Relaxed structures: Im-3m W(100) on P-3m1 HfS2(0001)

8 cells of W(100) on 7 of HfS2(0001), with [010] along [1-100]; the film is strained by +0.5% and −0.5% in the plane and +0.1% along its normal. The learned potential PET-MAD placed the film on the substrate, for up to three pairs of terminations. DFT then relaxed up to 6 Å on each side of the interface, with the rest of the substrate held and the rest of the film rigid, and the same atoms of each slab alone.

The interface (Hf28S56W64), relaxed in r2SCAN+rVV10:
148
Lattice="0 6.287 0 -12.7044 -3.1435 0 0 0 48" pbc="T T F"
S -10.891 -2.104 7.459
S -9.076 1.04 7.459
S -5.446 1.04 7.459
S -1.817 1.04 7.459
S -7.261 4.183 7.459
S -3.631 4.183 7.459
S -0.002 4.183 7.459
Hf -10.895 -0.014 8.895
Hf -7.265 -0.014 8.895
Hf -3.635 -0.014 8.895
Hf -9.08 3.13 8.895
Hf -5.45 3.13 8.895
Hf -1.82 3.13 8.895
Hf -0.005 6.273 8.895
S -9.078 -1.055 10.33
S -5.448 -1.055 10.33
S -10.893 2.088 10.33
S -7.263 2.088 10.33
S -3.633 2.088 10.33
S -0.003 2.088 10.33
S -1.818 5.232 10.33
S -10.889 -2.096 13.341
S -9.075 1.048 13.341
S -5.445 1.048 13.341
S -1.815 1.048 13.341
S -7.26 4.191 13.341
S -3.63 4.191 13.341
S 0 4.191 13.341
Hf -10.889 0 14.777
Hf -7.26 0 14.777
Hf -3.63 0 14.777
Hf 0 0 14.777
Hf -9.075 3.143 14.777
Hf -5.445 3.143 14.777
Hf -1.815 3.143 14.777
S -9.075 -1.048 16.212
S -5.445 -1.048 16.212
S -10.889 2.096 16.212
S -7.26 2.096 16.212
S -3.63 2.096 16.212
S 0 2.096 16.212
S -1.815 5.239 16.212
S -10.889 -2.096 19.226
S -9.075 1.048 19.226
S -5.445 1.048 19.226
S -1.815 1.048 19.226
S -7.26 4.191 19.226
S -3.63 4.191 19.226
S 0 4.191 19.226
Hf -10.889 0 20.662
Hf -7.26 0 20.662
Hf -3.63 0 20.662
Hf 0 0 20.662
Hf -9.075 3.143 20.662
Hf -5.445 3.143 20.662
Hf -1.815 3.143 20.662
S -9.075 -1.048 22.098
S -5.445 -1.048 22.098
S -10.889 2.096 22.098
S -7.26 2.096 22.098
S -3.63 2.096 22.098
S 0 2.096 22.098
S -1.815 5.239 22.098
S -9.127 1.034 25.037
S -7.208 4.178 25.036
S -10.962 -2.089 25.088
S -1.809 1.005 25.1
S -5.371 1.056 25.085
S -12.702 1.045 25.165
S -3.62 4.19 25.16
Hf -7.251 0.036 26.416
Hf -1.808 3.087 26.423
Hf -9.081 3.179 26.418
Hf -10.862 -0.044 26.516
Hf -5.462 3.107 26.508
Hf -3.616 0.117 26.655
Hf -0.006 0.112 26.663
S -8.932 -1.058 27.945
S -5.442 -1.069 27.905
S -10.88 2.072 27.908
S -7.398 2.081 27.937
S -1.816 5.146 27.899
S -3.591 2.14 28.274
S -0.044 2.134 28.289
W -11.405 -2.677 29.64
W -4.904 0.468 29.64
W -1.8 0.551 29.572
W -1.805 3.468 29.647
W -11.334 0.447 29.675
W -8.111 0.443 29.673
W -8.201 3.587 29.669
W -4.981 3.59 29.676
W -9.803 -1.118 31.215
W -6.622 -1.119 31.205
W -9.693 2.024 31.203
W -6.511 2.028 31.214
W -3.408 5.178 31.174
W -0.206 5.178 31.172
W -3.37 2.032 31.258
W -0.238 2.031 31.259
W -11.332 -2.698 32.799
W -8.154 0.449 32.806
W -4.982 0.446 32.799
W -1.806 0.446 32.796
W -11.331 0.458 32.807
W -8.16 3.592 32.806
W -4.984 3.601 32.807
W -1.805 3.605 32.803
W -9.744 -1.118 34.353
W -6.567 -1.117 34.354
W -9.749 2.025 34.354
W -6.572 2.027 34.354
W -3.396 2.03 34.354
W -0.216 2.029 34.354
W -3.393 5.17 34.35
W -0.219 5.169 34.35
W -11.334 -2.689 35.951
W -11.334 0.455 35.951
W -8.158 0.455 35.951
W -4.981 0.455 35.951
W -1.805 0.455 35.951
W -8.158 3.598 35.951
W -4.981 3.598 35.951
W -1.805 3.598 35.951
W -9.745 -1.117 37.494
W -6.569 -1.117 37.494
W -9.745 2.027 37.494
W -6.569 2.026 37.494
W -3.393 2.026 37.494
W -0.217 2.027 37.494
W -3.393 5.17 37.494
W -0.217 5.17 37.494
W -11.331 -2.688 39.144
W -11.331 0.455 39.144
W -8.155 0.455 39.144
W -4.979 0.455 39.144
W -1.803 0.455 39.144
W -8.155 3.599 39.144
W -4.979 3.599 39.144
W -1.803 3.599 39.144
W -9.739 -1.117 40.539
W -6.563 -1.117 40.539
W -9.739 2.026 40.539
W -6.563 2.026 40.539
W -3.387 2.026 40.539
W -0.211 2.026 40.539
W -3.387 5.17 40.539
W -0.211 5.17 40.539

The strained slab of Im-3m W(100) alone (W64), relaxed in r2SCAN+rVV10:
64
Lattice="0 6.287 0 -12.7044 -3.1435 0 0 0 24" pbc="T T F"
W -8.292 0.223 6.605
W -5.079 0.335 6.622
W -11.083 0.598 6.598
W -1.557 0.595 6.591
W -11.504 3.387 6.592
W -1.98 3.388 6.598
W -8.006 3.66 6.624
W -4.765 3.749 6.606
W -6.535 1.994 8.03
W -9.728 -1.181 8.084
W -6.533 -1.152 8.083
W -9.671 2.026 8.068
W -3.396 1.959 8.067
W -0.154 2.022 8.074
W -0.207 5.107 8.074
W -3.34 5.169 8.08
W -11.311 -2.729 9.662
W -11.284 0.432 9.671
W -8.124 0.419 9.662
W -4.956 0.42 9.695
W -1.756 0.427 9.661
W -8.112 3.566 9.697
W -4.942 3.566 9.662
W -1.782 3.554 9.669
W -6.533 -1.151 11.232
W -9.711 -1.149 11.237
W -9.708 1.998 11.23
W -6.533 1.993 11.237
W -3.36 1.988 11.229
W -0.185 1.995 11.236
W -3.356 5.135 11.236
W -0.178 5.134 11.236
W -11.298 -2.722 12.829
W -11.298 0.421 12.829
W -8.122 0.421 12.829
W -4.946 0.421 12.829
W -1.769 0.421 12.829
W -8.122 3.565 12.829
W -4.946 3.565 12.829
W -1.769 3.565 12.829
W -9.709 -1.15 14.372
W -6.533 -1.15 14.372
W -9.709 1.993 14.372
W -6.533 1.993 14.372
W -3.357 1.993 14.372
W -0.181 1.993 14.372
W -3.357 5.137 14.372
W -0.181 5.137 14.372
W -11.295 -2.722 16.023
W -11.295 0.422 16.023
W -8.119 0.422 16.023
W -4.943 0.422 16.023
W -1.767 0.422 16.023
W -8.119 3.566 16.023
W -4.943 3.565 16.023
W -1.767 3.566 16.023
W -9.704 -1.151 17.417
W -6.527 -1.151 17.417
W -9.704 1.993 17.417
W -6.527 1.993 17.417
W -3.351 1.993 17.417
W -0.175 1.993 17.417
W -3.351 5.136 17.417
W -0.175 5.136 17.417
